Relaxed surfaces of Fe5Al6 (Immm)

Miller indices refer to the conventional cell with roughly a = 4.0 Å, b = 6.0 Å, c = 11.9 Å. A slab's termination, or an adsorbate's site, needn't be the most stable one. Unless it was free, the lattice is the bulk crystal's, which may come from another functional.

A (011) slab (24 Al and 20 Fe atoms, net moment 1.2 μB), relaxed in r2SCAN with the first 18 atoms held:
44
Lattice="6.8573 0 0 2.272 7.5602 0 0 0 24.7178" pbc="T T F"
Fe 0 0 10.24
Fe 1.136 3.78 10.24
Al 3.54 3.058 10.854
Al 4.676 6.838 10.854
Fe 6.019 2.313 11.092
Fe 7.155 6.093 11.092
Al 1.478 1.617 11.887
Al 2.614 5.397 11.887
Fe 3.893 0.891 12.017
Fe 5.029 4.671 12.017
Al 6.165 0.208 12.701
Al 7.301 3.988 12.701
Al 4.861 2.661 13.411
Al 5.997 6.441 13.411
Fe 7.132 1.978 14.095
Fe 8.268 5.758 14.095
Al 2.69 1.252 14.225
Al 3.826 5.032 14.225
Al 3.44 1.027 7.199
Al 4.576 4.807 7.198
Al 1.841 3.568 7.795
Al 2.979 7.348 7.794
Fe 4.009 2.917 8.444
Fe 5.147 6.696 8.442
Al 6.422 2.192 8.453
Al 7.558 5.971 8.451
Fe 1.954 1.473 9.387
Fe 3.09 5.254 9.386
Al 4.475 0.716 9.632
Al 5.612 4.497 9.632
Fe 6.14 4.325 14.941
Fe 5.024 0.562 14.96
Al 1.758 3.596 15.204
Al 2.875 7.378 15.432
Fe 5.391 6.608 15.772
Fe 4.194 2.874 15.854
Fe 2.107 1.512 16.517
Fe 3.258 5.118 16.533
Al 6.573 2.159 16.66
Al 7.741 5.907 16.65
Al 4.221 0.778 17.347
Al 5.497 4.56 17.403
Fe 1.741 3.602 17.678
Fe 4.164 6.99 17.75

A (011) slab (24 Al and 20 Fe atoms), relaxed in r2SCAN:
44
Lattice="3.9471 0 0 0 13.1343 0 0 0 26.1121" pbc="T T F"
Al 0 9.494 7.17
Al 1.974 7.316 7.827
Fe 0 1.129 8.295
Fe 1.974 9.61 8.418
Al 0 5.656 8.56
Al 1.974 12.247 8.588
Al 1.974 3.916 9.264
Fe 0 8.048 9.456
Fe 1.974 1.409 9.593
Al 0 10.659 9.574
Fe 1.974 6.495 10.292
Fe 0 13.026 10.346
Al 0 2.482 10.622
Al 1.974 9.034 10.848
Fe 0 5.056 11.026
Fe 1.974 11.628 11.086
Fe 1.974 3.516 11.77
Al 0 7.451 11.935
Fe 0 10.013 11.944
Al 1.974 0.924 11.952
Al 1.974 5.829 12.775
Al 0 12.377 12.751
Al 0 3.914 13.331
Al 1.974 10.5 13.355
Al 1.974 2.293 14.171
Al 0 8.819 14.155
Fe 1.974 12.864 14.162
Fe 0 6.227 14.336
Fe 0 11.251 15.02
Fe 1.974 4.688 15.08
Al 0 0.709 15.258
Al 1.974 7.262 15.484
Fe 0 3.249 15.814
Fe 1.974 9.852 15.76
Fe 0 8.335 16.513
Al 1.974 12.219 16.532
Fe 1.974 1.695 16.65
Al 0 5.828 16.842
Al 1.974 4.088 17.546
Al 0 10.631 17.518
Fe 0 0.134 17.688
Fe 1.974 8.616 17.811
Al 0 2.428 18.279
Al 1.974 0.249 18.936
